Relaxed structures from a DFT study of CH3CHCHC adsorbed on W(110)

They can include metastable forms and reference structures, such as a clean host or a free molecule. Learned potentials proposed many of the starting structures, and made any amorphous part.

A slab (C4H5W64), relaxed in rev-vdW-DF2 with the first 32 atoms held:
73
Lattice="10.9878 0 0 -3.6626 10.3594 0 0 0 25" pbc="T T F"
W 0 0 6
W 2.747 0 6
W 5.494 0 6
W 8.241 0 6
W -0.916 2.59 6
W 1.831 2.59 6
W 4.578 2.59 6
W 7.325 2.59 6
W -1.831 5.18 6
W 0.916 5.18 6
W 3.663 5.18 6
W 6.41 5.18 6
W -2.747 7.769 6
W 0 7.769 6
W 2.747 7.769 6
W 5.494 7.769 6
W 0.916 1.295 8.243
W 3.663 1.295 8.243
W 6.41 1.295 8.243
W 9.156 1.295 8.243
W 0 3.885 8.243
W 2.747 3.885 8.243
W 5.494 3.885 8.243
W 8.241 3.885 8.243
W -0.916 6.475 8.243
W 1.831 6.475 8.243
W 4.578 6.475 8.243
W 7.325 6.475 8.243
W -1.831 9.064 8.243
W 0.916 9.064 8.243
W 3.663 9.064 8.243
W 6.41 9.064 8.243
W 8.229 0.009 10.499
W 10.986 0 10.487
W -0.916 2.588 10.488
W 1.831 2.584 10.489
W 4.59 2.588 10.498
W 7.328 2.606 10.468
W 0.911 5.18 10.485
W 3.663 5.18 10.477
W 6.404 5.182 10.493
W 9.153 5.177 10.495
W -0.019 7.755 10.47
W 2.738 7.768 10.489
W 5.493 7.771 10.486
W 8.239 7.771 10.494
W 1.826 10.348 10.497
W -0.914 10.353 10.502
W 2.718 3.902 12.641
W 8.246 3.884 12.636
W 1.835 6.465 12.643
W 0.905 1.301 12.664
W 6.396 1.297 12.714
W 9.157 1.295 12.651
W 3.605 1.364 12.7
W -0.01 3.895 12.658
W 5.477 3.909 12.677
W -0.918 6.495 12.651
W 4.578 6.463 12.651
W 7.326 6.482 12.662
W 3.711 9.001 12.716
W -1.82 9.074 12.667
W 0.919 9.074 12.714
W 6.405 9.065 12.659
C 2.334 9.891 14.027
C 5.12 1.735 14.641
H 4.05 1.29 14.677
C 6.084 0.677 14.869
H 5.064 3.963 14.884
C 5.215 3.006 15.46
H 6.899 0.823 15.587
H 6.196 3.082 15.951
H 4.419 3.056 16.221

A slab (C4H5W64), relaxed in rev-vdW-DF2 with the first 32 atoms held:
73
Lattice="10.9878 0 0 -3.6626 10.3594 0 0 0 25" pbc="T T F"
W 0 0 6
W 2.747 0 6
W 5.494 0 6
W 8.241 0 6
W -0.916 2.59 6
W 1.831 2.59 6
W 4.578 2.59 6
W 7.325 2.59 6
W -1.831 5.18 6
W 0.916 5.18 6
W 3.663 5.18 6
W 6.41 5.18 6
W -2.747 7.769 6
W 0 7.769 6
W 2.747 7.769 6
W 5.494 7.769 6
W 0.916 1.295 8.243
W 3.663 1.295 8.243
W 6.41 1.295 8.243
W 9.156 1.295 8.243
W 0 3.885 8.243
W 2.747 3.885 8.243
W 5.494 3.885 8.243
W 8.241 3.885 8.243
W -0.916 6.475 8.243
W 1.831 6.475 8.243
W 4.578 6.475 8.243
W 7.325 6.475 8.243
W -1.831 9.064 8.243
W 0.916 9.064 8.243
W 3.663 9.064 8.243
W 6.41 9.064 8.243
W -0.002 0.004 10.485
W 2.753 0.002 10.489
W 5.5 0.001 10.502
W 8.248 0.022 10.47
W -0.914 2.594 10.495
W 1.833 2.591 10.488
W 4.578 2.592 10.487
W 7.323 2.591 10.494
W 0.901 5.171 10.468
W 3.65 5.188 10.499
W 6.408 5.18 10.486
W 9.152 5.184 10.493
W -2.747 7.769 10.477
W 0.006 7.759 10.498
W 2.755 7.779 10.497
W 5.493 7.779 10.489
W 0.002 3.88 12.636
W -1.857 9.086 12.641
W 6.42 9.064 12.643
W 0.903 1.301 12.658
W 3.653 1.303 12.664
W 6.404 1.28 12.667
W 9.137 1.29 12.651
W 2.747 3.884 12.651
W 5.492 3.889 12.66
W 8.234 3.881 12.662
W 4.654 6.45 12.716
W -0.944 6.483 12.678
W 1.825 6.486 12.714
W 7.336 6.478 12.652
W 0.832 9.095 12.7
W 3.655 9.058 12.715
C 3.355 7.452 14.027
C 0.986 7.541 14.641
H 1.048 8.698 14.677
H -1.132 6.847 14.882
C 2.305 6.985 14.869
C -0.181 7.026 15.458
H 2.44 6.168 15.587
H 0.077 6.076 15.947
H -0.496 7.758 16.219

A slab (C4H5W64), relaxed in rev-vdW-DF2 with the first 32 atoms held:
73
Lattice="10.9878 0 0 -3.6626 10.3594 0 0 0 25" pbc="T T F"
W 0 0 6
W 2.747 0 6
W 5.494 0 6
W 8.241 0 6
W -0.916 2.59 6
W 1.831 2.59 6
W 4.578 2.59 6
W 7.325 2.59 6
W -1.831 5.18 6
W 0.916 5.18 6
W 3.663 5.18 6
W 6.41 5.18 6
W -2.747 7.769 6
W 0 7.769 6
W 2.747 7.769 6
W 5.494 7.769 6
W 0.916 1.295 8.243
W 3.663 1.295 8.243
W 6.41 1.295 8.243
W 9.156 1.295 8.243
W 0 3.885 8.243
W 2.747 3.885 8.243
W 5.494 3.885 8.243
W 8.241 3.885 8.243
W -0.916 6.475 8.243
W 1.831 6.475 8.243
W 4.578 6.475 8.243
W 7.325 6.475 8.243
W -1.831 9.064 8.243
W 0.916 9.064 8.243
W 3.663 9.064 8.243
W 6.41 9.064 8.243
W 0.003 -0.001 10.497
W 5.496 0.001 10.481
W 8.241 0.006 10.494
W 1.82 2.568 10.469
W 4.572 2.596 10.497
W 7.32 2.597 10.491
W 10.065 2.591 10.49
W -1.825 5.171 10.494
W 0.928 5.164 10.5
W 3.671 5.188 10.488
W 6.405 5.19 10.507
W -2.743 7.766 10.491
W 0.002 7.766 10.477
W 2.761 7.778 10.487
W 5.513 7.784 10.469
W -0.91 10.352 10.481
W 0.922 1.26 12.633
W 9.158 1.294 12.649
W 3.66 9.068 12.646
W 3.679 1.268 12.656
W 6.411 1.299 12.66
W 2.739 3.8 12.716
W 5.545 3.842 12.677
W 0.03 3.931 12.71
W 8.257 3.893 12.665
W 4.564 6.448 12.742
W -0.898 6.481 12.655
W 1.816 6.519 12.655
W 7.312 6.471 12.666
W -1.823 9.046 12.657
W 6.402 9.042 12.651
W 0.912 9.076 12.652
C 3.186 5.553 14.026
C 1.506 3.797 14.726
H 0.615 4.508 14.734
C 2.789 4.484 14.881
H 0.618 1.828 15.154
C 1.294 2.579 15.61
H 3.488 4.057 15.613
H 2.249 2.08 15.829
H 0.818 2.865 16.564

A slab (C4H5W64), relaxed in rev-vdW-DF2 with the first 32 atoms held:
73
Lattice="10.9878 0 0 -3.6626 10.3594 0 0 0 25" pbc="T T F"
W 0 0 6
W 2.747 0 6
W 5.494 0 6
W 8.241 0 6
W -0.916 2.59 6
W 1.831 2.59 6
W 4.578 2.59 6
W 7.325 2.59 6
W -1.831 5.18 6
W 0.916 5.18 6
W 3.663 5.18 6
W 6.41 5.18 6
W -2.747 7.769 6
W 0 7.769 6
W 2.747 7.769 6
W 5.494 7.769 6
W 0.916 1.295 8.243
W 3.663 1.295 8.243
W 6.41 1.295 8.243
W 9.156 1.295 8.243
W 0 3.885 8.243
W 2.747 3.885 8.243
W 5.494 3.885 8.243
W 8.241 3.885 8.243
W -0.916 6.475 8.243
W 1.831 6.475 8.243
W 4.578 6.475 8.243
W 7.325 6.475 8.243
W -1.831 9.064 8.243
W 0.916 9.064 8.243
W 3.663 9.064 8.243
W 6.41 9.064 8.243
W 0.007 0.023 10.469
W 2.752 0.002 10.494
W 1.83 2.592 10.497
W 4.582 2.584 10.49
W 7.315 2.593 10.494
W 10.067 2.592 10.491
W 0.907 5.182 10.481
W 3.646 5.162 10.469
W 6.391 5.186 10.5
W 9.153 5.18 10.478
W -2.744 7.786 10.487
W 0 7.772 10.482
W 2.755 7.766 10.497
W 5.499 7.78 10.488
W 1.84 10.356 10.491
W 4.589 10.358 10.507
W 3.661 1.295 12.649
W 2.711 3.879 12.633
W -1.827 9.063 12.646
W 0.897 1.281 12.651
W 6.412 1.313 12.665
W 9.158 1.281 12.666
W -0.02 3.886 12.656
W 5.528 3.928 12.71
W 8.241 3.903 12.655
W 4.502 6.439 12.716
W -0.903 6.475 12.652
W 1.801 6.482 12.656
W 7.372 6.475 12.655
W 6.389 9.041 12.743
W 0.919 9.067 12.66
W 3.605 9.099 12.677
C 6.004 7.442 14.026
H 5.874 4.669 14.732
C 4.907 5.273 14.725
C 5.129 6.712 14.881
H 3.329 3.793 15.141
C 3.827 4.668 15.606
H 4.493 7.228 15.612
H 3.05 5.41 15.842
H 4.257 4.292 16.551

A slab (C4H5W64), relaxed in rev-vdW-DF2 with the first 32 atoms held:
73
Lattice="10.9878 0 0 -3.6626 10.3594 0 0 0 25" pbc="T T F"
W 0 0 6
W 2.747 0 6
W 5.494 0 6
W 8.241 0 6
W -0.916 2.59 6
W 1.831 2.59 6
W 4.578 2.59 6
W 7.325 2.59 6
W -1.831 5.18 6
W 0.916 5.18 6
W 3.663 5.18 6
W 6.41 5.18 6
W -2.747 7.769 6
W 0 7.769 6
W 2.747 7.769 6
W 5.494 7.769 6
W 0.916 1.295 8.243
W 3.663 1.295 8.243
W 6.41 1.295 8.243
W 9.156 1.295 8.243
W 0 3.885 8.243
W 2.747 3.885 8.243
W 5.494 3.885 8.243
W 8.241 3.885 8.243
W -0.916 6.475 8.243
W 1.831 6.475 8.243
W 4.578 6.475 8.243
W 7.325 6.475 8.243
W -1.831 9.064 8.243
W 0.916 9.064 8.243
W 3.663 9.064 8.243
W 6.41 9.064 8.243
W 8.214 7.734 10.439
W 5.491 0.017 10.482
W -0.895 2.574 10.502
W 1.844 2.583 10.501
W 4.595 2.619 10.457
W 7.342 2.589 10.489
W -1.825 5.167 10.492
W 0.922 5.177 10.492
W 3.656 5.193 10.488
W 6.407 5.175 10.492
W -0.019 7.773 10.492
W 2.715 7.792 10.507
W 5.478 7.77 10.488
W -3.655 10.348 10.5
W -0.904 10.354 10.489
W 4.582 10.356 10.49
W 6.451 1.305 12.634
W 5.503 3.896 12.642
W -0.92 6.453 12.64
W 7.322 6.463 12.639
W -1.892 8.966 12.646
W 0.981 1.265 12.746
W 9.196 1.287 12.665
W 3.72 1.381 12.65
W 0.029 3.849 12.663
W 2.754 3.906 12.656
W 8.256 3.878 12.662
W 1.813 6.497 12.66
W 4.575 6.48 12.657
W 3.645 9.076 12.661
W 6.382 9.06 12.651
W 0.912 9.109 12.849
C 2.517 0.053 13.922
C 3.685 0.05 14.751
C 0.723 9.179 15.112
H 4.072 0.988 15.196
H 0.043 8.354 15.352
H 2.604 10.088 15.715
H 2.494 8.345 16.035
C 1.92 9.283 16.03
H 1.607 9.49 17.069
